Relaxed structures from a DFT study of BH2OC(CF3)(CHC(CF3)(O)) adsorbed on Rh(111)

They can include metastable forms and reference structures, such as a clean host or a free molecule. Learned potentials proposed many of the starting structures, and made any amorphous part.

A slab (BC5F6H3O2Rh100), relaxed in rev-vdW-DF2 with the first 50 atoms held:
117
Lattice="13.4753 0 0 -6.7377 11.67 0 0 0 25" pbc="T T F"
Rh 0 1.556 6
Rh 2.695 1.556 6
Rh 5.39 1.556 6
Rh 8.085 1.556 6
Rh 10.78 1.556 6
Rh -1.347 3.89 6
Rh 1.348 3.89 6
Rh 4.043 3.89 6
Rh 6.738 3.89 6
Rh 9.433 3.89 6
Rh -2.695 6.224 6
Rh 0 6.224 6
Rh 2.695 6.224 6
Rh 5.39 6.224 6
Rh 8.085 6.224 6
Rh -4.043 8.558 6
Rh -1.347 8.558 6
Rh 1.348 8.558 6
Rh 4.043 8.558 6
Rh 6.738 8.558 6
Rh -5.39 10.892 6
Rh -2.695 10.892 6
Rh 0 10.892 6
Rh 2.695 10.892 6
Rh 5.39 10.892 6
Rh 1.348 0.778 8.2
Rh 4.043 0.778 8.2
Rh 6.738 0.778 8.2
Rh 9.433 0.778 8.2
Rh 12.128 0.778 8.2
Rh 0 3.112 8.2
Rh 2.695 3.112 8.2
Rh 5.39 3.112 8.2
Rh 8.085 3.112 8.2
Rh 10.78 3.112 8.2
Rh -1.347 5.446 8.2
Rh 1.348 5.446 8.2
Rh 4.043 5.446 8.2
Rh 6.738 5.446 8.2
Rh 9.433 5.446 8.2
Rh -2.695 7.78 8.2
Rh 0 7.78 8.2
Rh 2.695 7.78 8.2
Rh 5.39 7.78 8.2
Rh 8.085 7.78 8.2
Rh -4.043 10.114 8.2
Rh -1.347 10.114 8.2
Rh 1.348 10.114 8.2
Rh 4.043 10.114 8.2
Rh 6.738 10.114 8.2
Rh 8.071 0.001 10.328
Rh 4.034 6.994 10.345
Rh 2.706 9.345 10.345
Rh 10.796 0.003 10.362
Rh 13.457 0.013 10.405
Rh 1.324 2.322 10.387
Rh 4.034 2.332 10.355
Rh 6.741 2.333 10.357
Rh 9.455 2.318 10.395
Rh 12.119 2.328 10.378
Rh -0.002 4.67 10.36
Rh 2.689 4.668 10.355
Rh 5.388 4.665 10.352
Rh 8.087 4.661 10.358
Rh 10.779 4.663 10.356
Rh -1.345 7.004 10.359
Rh 1.352 7.026 10.391
Rh 6.731 7.008 10.359
Rh 9.43 7.002 10.354
Rh -2.691 9.335 10.361
Rh 0.016 9.33 10.387
Rh 8.077 9.34 10.359
Rh 5.39 9.356 10.364
Rh -4.056 11.667 10.362
Rh -1.349 11.666 10.358
Rh 2.707 1.548 12.526
Rh 5.386 1.56 12.527
Rh 8.067 1.564 12.528
Rh -1.355 3.932 12.517
Rh 1.357 3.891 12.522
Rh 4.045 3.868 12.522
Rh 6.736 3.889 12.523
Rh 9.423 3.906 12.525
Rh -2.701 6.235 12.522
Rh -0.001 6.229 12.533
Rh 8.089 6.217 12.526
Rh 4.097 8.518 12.542
Rh -4.037 8.557 12.525
Rh -1.352 8.557 12.533
Rh 6.761 8.553 12.526
Rh -5.386 10.878 12.534
Rh -2.703 10.892 12.528
Rh -0.032 10.913 12.523
Rh 2.651 10.971 12.482
Rh 0.003 1.56 12.593
Rh 2.673 6.174 12.558
Rh 5.423 6.186 12.555
Rh 1.357 8.576 12.684
Rh 5.345 10.832 12.675
Rh 10.784 1.553 12.781
H 4.066 6.946 13.521
B 2.843 9.487 13.953
H 1.673 8.77 14.348
O -0.417 1.805 14.571
C 10.927 0.596 14.748
C 4.676 10.854 14.682
C 11.751 1.775 14.77
O 3.555 9.98 15.022
H 9.946 0.699 15.226
F -1.651 4.111 15.31
F 6.948 11.034 15.506
F 5.973 9.091 15.629
C 11.27 2.924 15.673
F 9.924 3.081 15.669
C 5.758 10.428 15.695
F 11.648 2.681 16.947
F 5.36 10.711 16.961

A slab (BC5F6H3O2Rh100), relaxed in rev-vdW-DF2 with the first 50 atoms held:
117
Lattice="13.4753 0 0 -6.7377 11.67 0 0 0 25" pbc="T T F"
Rh 0 1.556 6
Rh 2.695 1.556 6
Rh 5.39 1.556 6
Rh 8.085 1.556 6
Rh 10.78 1.556 6
Rh -1.347 3.89 6
Rh 1.348 3.89 6
Rh 4.043 3.89 6
Rh 6.738 3.89 6
Rh 9.433 3.89 6
Rh -2.695 6.224 6
Rh 0 6.224 6
Rh 2.695 6.224 6
Rh 5.39 6.224 6
Rh 8.085 6.224 6
Rh -4.043 8.558 6
Rh -1.347 8.558 6
Rh 1.348 8.558 6
Rh 4.043 8.558 6
Rh 6.738 8.558 6
Rh -5.39 10.892 6
Rh -2.695 10.892 6
Rh 0 10.892 6
Rh 2.695 10.892 6
Rh 5.39 10.892 6
Rh 1.348 0.778 8.2
Rh 4.043 0.778 8.2
Rh 6.738 0.778 8.2
Rh 9.433 0.778 8.2
Rh 12.128 0.778 8.2
Rh 0 3.112 8.2
Rh 2.695 3.112 8.2
Rh 5.39 3.112 8.2
Rh 8.085 3.112 8.2
Rh 10.78 3.112 8.2
Rh -1.347 5.446 8.2
Rh 1.348 5.446 8.2
Rh 4.043 5.446 8.2
Rh 6.738 5.446 8.2
Rh 9.433 5.446 8.2
Rh -2.695 7.78 8.2
Rh 0 7.78 8.2
Rh 2.695 7.78 8.2
Rh 5.39 7.78 8.2
Rh 8.085 7.78 8.2
Rh -4.043 10.114 8.2
Rh -1.347 10.114 8.2
Rh 1.348 10.114 8.2
Rh 4.043 10.114 8.2
Rh 6.738 10.114 8.2
Rh 2.703 0.002 10.342
Rh 1.343 2.324 10.356
Rh 4.04 2.33 10.35
Rh 6.737 2.33 10.354
Rh 9.434 2.329 10.356
Rh 12.13 2.327 10.366
Rh 0 4.667 10.355
Rh 2.695 4.67 10.355
Rh 5.39 4.675 10.36
Rh 8.08 4.672 10.357
Rh 10.778 4.667 10.356
Rh -1.344 7.001 10.354
Rh 1.37 6.994 10.387
Rh 4.047 7.015 10.355
Rh 6.714 7 10.4
Rh 9.42 7.006 10.36
Rh -2.711 9.332 10.36
Rh 0.006 9.331 10.354
Rh 2.715 9.33 10.388
Rh 5.385 9.337 10.401
Rh 8.061 9.331 10.387
Rh -1.35 11.663 10.355
Rh 1.353 11.662 10.36
Rh 4.039 11.668 10.352
Rh 6.735 11.659 10.372
Rh 5.408 1.556 12.521
Rh 8.084 1.554 12.525
Rh 10.75 1.581 12.549
Rh 4.045 3.834 12.501
Rh -1.352 3.912 12.528
Rh 1.34 3.886 12.518
Rh 6.745 3.873 12.52
Rh 9.433 3.888 12.523
Rh -2.695 6.219 12.523
Rh -0.007 6.221 12.52
Rh 8.092 6.207 12.524
Rh -4.029 8.526 12.531
Rh -1.354 8.557 12.521
Rh 1.308 8.571 12.515
Rh -2.664 10.879 12.55
Rh -0.002 10.892 12.523
Rh 2.686 10.904 12.529
Rh 0.016 1.612 12.557
Rh 2.704 1.575 12.551
Rh 2.703 6.198 12.557
Rh 5.371 6.2 12.56
Rh -5.355 10.907 12.598
Rh 5.393 10.914 12.614
Rh 6.714 8.507 12.738
Rh 3.99 8.59 12.755
H 12.091 0.828 13.549
H -4.039 11.655 13.573
B 6.919 10.234 14.018
O 4.018 6.239 14.319
C 3.766 7.509 14.679
C 6.207 8.508 14.801
C 4.72 8.568 14.794
H 4.342 9.453 15.317
O 6.686 9.814 15.283
F 6.56 6.211 15.437
F 1.598 6.718 15.387
C 2.558 7.631 15.631
F 1.987 8.861 15.59
C 6.886 7.492 15.728
F 8.232 7.596 15.677
F 2.991 7.428 16.899
F 6.507 7.717 17.01

A slab (BC5F6H3O2Rh100), relaxed in rev-vdW-DF2 with the first 50 atoms held:
117
Lattice="13.4753 0 0 -6.7377 11.67 0 0 0 25" pbc="T T F"
Rh 0 1.556 6
Rh 2.695 1.556 6
Rh 5.39 1.556 6
Rh 8.085 1.556 6
Rh 10.78 1.556 6
Rh -1.347 3.89 6
Rh 1.348 3.89 6
Rh 4.043 3.89 6
Rh 6.738 3.89 6
Rh 9.433 3.89 6
Rh -2.695 6.224 6
Rh 0 6.224 6
Rh 2.695 6.224 6
Rh 5.39 6.224 6
Rh 8.085 6.224 6
Rh -4.043 8.558 6
Rh -1.347 8.558 6
Rh 1.348 8.558 6
Rh 4.043 8.558 6
Rh 6.738 8.558 6
Rh -5.39 10.892 6
Rh -2.695 10.892 6
Rh 0 10.892 6
Rh 2.695 10.892 6
Rh 5.39 10.892 6
Rh 1.348 0.778 8.2
Rh 4.043 0.778 8.2
Rh 6.738 0.778 8.2
Rh 9.433 0.778 8.2
Rh 12.128 0.778 8.2
Rh 0 3.112 8.2
Rh 2.695 3.112 8.2
Rh 5.39 3.112 8.2
Rh 8.085 3.112 8.2
Rh 10.78 3.112 8.2
Rh -1.347 5.446 8.2
Rh 1.348 5.446 8.2
Rh 4.043 5.446 8.2
Rh 6.738 5.446 8.2
Rh 9.433 5.446 8.2
Rh -2.695 7.78 8.2
Rh 0 7.78 8.2
Rh 2.695 7.78 8.2
Rh 5.39 7.78 8.2
Rh 8.085 7.78 8.2
Rh -4.043 10.114 8.2
Rh -1.347 10.114 8.2
Rh 1.348 10.114 8.2
Rh 4.043 10.114 8.2
Rh 6.738 10.114 8.2
Rh 4.036 2.34 10.323
Rh 2.699 0 10.356
Rh 5.391 0.01 10.362
Rh 8.08 0.002 10.361
Rh 10.773 0.003 10.358
Rh 1.349 2.336 10.355
Rh 6.733 2.343 10.37
Rh 9.427 2.343 10.358
Rh 12.123 2.334 10.357
Rh 8.061 4.649 10.404
Rh 0.005 4.671 10.362
Rh 2.699 4.664 10.357
Rh 5.396 4.657 10.372
Rh 10.77 4.665 10.36
Rh -1.335 7.008 10.363
Rh 1.376 6.994 10.408
Rh 4.043 6.994 10.355
Rh 6.72 6.98 10.398
Rh 9.426 6.992 10.357
Rh -2.69 9.333 10.354
Rh 2.692 9.338 10.361
Rh 5.39 9.333 10.354
Rh 8.085 9.329 10.353
Rh 0.003 9.364 10.409
Rh -6.738 11.669 10.355
Rh 2.693 1.542 12.516
Rh 5.351 1.54 12.511
Rh 0.005 1.55 12.522
Rh 10.809 1.563 12.521
Rh 4.037 3.835 12.547
Rh -1.344 3.895 12.53
Rh 1.33 3.872 12.525
Rh 9.461 3.899 12.53
Rh -2.684 6.226 12.53
Rh 0.009 6.217 12.534
Rh 8.102 6.236 12.537
Rh -1.354 8.549 12.538
Rh -4.04 8.551 12.527
Rh 1.351 8.558 12.539
Rh 4.049 8.593 12.519
Rh 6.755 8.578 12.527
Rh -5.39 10.89 12.524
Rh -2.724 10.865 12.523
Rh 2.726 10.867 12.523
Rh 5.403 10.898 12.524
Rh 8.135 1.534 12.568
Rh 2.714 6.213 12.611
Rh 5.393 6.287 12.556
Rh -0.022 10.882 12.701
Rh 6.764 3.892 12.828
B 6.793 0.995 14.083
H 8.351 1.177 14.129
O 4.079 5.863 14.267
H -0.083 11.358 14.416
C 4.353 4.506 14.479
C 5.825 4.349 14.704
C 6.693 3.226 14.889
O 6.271 1.89 15.046
H 6.26 5.284 15.081
F 2.14 4.243 15.374
C 3.446 3.93 15.573
F 8.448 4.699 15.63
F 3.541 2.586 15.657
F 8.813 2.559 15.845
C 7.851 3.506 15.864
F 3.792 4.438 16.784
F 7.358 3.541 17.127

A slab (BC5F6H3O2Rh100), relaxed in rev-vdW-DF2 with the first 50 atoms held:
117
Lattice="13.4753 0 0 -6.7377 11.67 0 0 0 25" pbc="T T F"
Rh 0 1.556 6
Rh 2.695 1.556 6
Rh 5.39 1.556 6
Rh 8.085 1.556 6
Rh 10.78 1.556 6
Rh -1.347 3.89 6
Rh 1.348 3.89 6
Rh 4.043 3.89 6
Rh 6.738 3.89 6
Rh 9.433 3.89 6
Rh -2.695 6.224 6
Rh 0 6.224 6
Rh 2.695 6.224 6
Rh 5.39 6.224 6
Rh 8.085 6.224 6
Rh -4.043 8.558 6
Rh -1.347 8.558 6
Rh 1.348 8.558 6
Rh 4.043 8.558 6
Rh 6.738 8.558 6
Rh -5.39 10.892 6
Rh -2.695 10.892 6
Rh 0 10.892 6
Rh 2.695 10.892 6
Rh 5.39 10.892 6
Rh 1.348 0.778 8.2
Rh 4.043 0.778 8.2
Rh 6.738 0.778 8.2
Rh 9.433 0.778 8.2
Rh 12.128 0.778 8.2
Rh 0 3.112 8.2
Rh 2.695 3.112 8.2
Rh 5.39 3.112 8.2
Rh 8.085 3.112 8.2
Rh 10.78 3.112 8.2
Rh -1.347 5.446 8.2
Rh 1.348 5.446 8.2
Rh 4.043 5.446 8.2
Rh 6.738 5.446 8.2
Rh 9.433 5.446 8.2
Rh -2.695 7.78 8.2
Rh 0 7.78 8.2
Rh 2.695 7.78 8.2
Rh 5.39 7.78 8.2
Rh 8.085 7.78 8.2
Rh -4.043 10.114 8.2
Rh -1.347 10.114 8.2
Rh 1.348 10.114 8.2
Rh 4.043 10.114 8.2
Rh 6.738 10.114 8.2
Rh 1.336 7 10.349
Rh 5.381 0.016 10.375
Rh 1.344 2.337 10.352
Rh 4.044 2.334 10.359
Rh 6.744 2.326 10.355
Rh 9.41 2.323 10.392
Rh 12.119 2.335 10.356
Rh -0.006 4.677 10.356
Rh 2.696 4.675 10.353
Rh 5.398 4.664 10.368
Rh 8.069 4.655 10.383
Rh 10.771 4.668 10.358
Rh -4.041 6.998 10.364
Rh -1.344 7.012 10.364
Rh 4.038 7.005 10.364
Rh 6.738 6.999 10.357
Rh -5.385 9.333 10.361
Rh -2.682 9.338 10.368
Rh -0.002 9.346 10.391
Rh 2.687 9.344 10.365
Rh 5.388 9.333 10.357
Rh -4.041 11.668 10.357
Rh 1.333 11.665 10.386
Rh 4.031 11.669 10.355
Rh 6.735 11.669 10.354
Rh 0.005 1.555 12.526
Rh 2.671 1.562 12.518
Rh 10.813 1.557 12.531
Rh -1.34 3.884 12.525
Rh 1.342 3.887 12.522
Rh 4.009 3.91 12.503
Rh 9.462 3.911 12.515
Rh 0.001 6.188 12.528
Rh 5.406 6.224 12.524
Rh 8.075 6.22 12.528
Rh 6.747 8.554 12.523
Rh -5.402 10.898 12.522
Rh -2.745 10.91 12.515
Rh 2.75 10.894 12.524
Rh 5.402 10.89 12.523
Rh 5.37 1.615 12.551
Rh 6.742 3.872 12.591
Rh -2.686 6.202 12.559
Rh 2.695 6.193 12.554
Rh 1.384 8.537 12.588
Rh -4.06 8.567 12.554
Rh -1.327 8.556 12.649
Rh 4.086 8.566 12.553
Rh -0.069 10.966 12.647
Rh 8.169 1.525 12.735
H -2.702 7.767 13.573
H 2.73 7.769 13.566
B 0.176 9.347 13.989
O 6.333 2.723 14.363
C 7.643 0.644 14.746
C 7.485 2.082 14.667
C -0.143 11.275 14.734
H 8.579 0.308 15.205
O 0.324 9.971 15.201
F 8.5 4.177 15.305
F 4.673 0.986 15.351
F -2.302 10.495 15.428
C 8.368 2.874 15.646
C -1.408 11.502 15.589
F 9.613 2.352 15.757
F 7.799 2.841 16.874
F -1.046 11.517 16.894
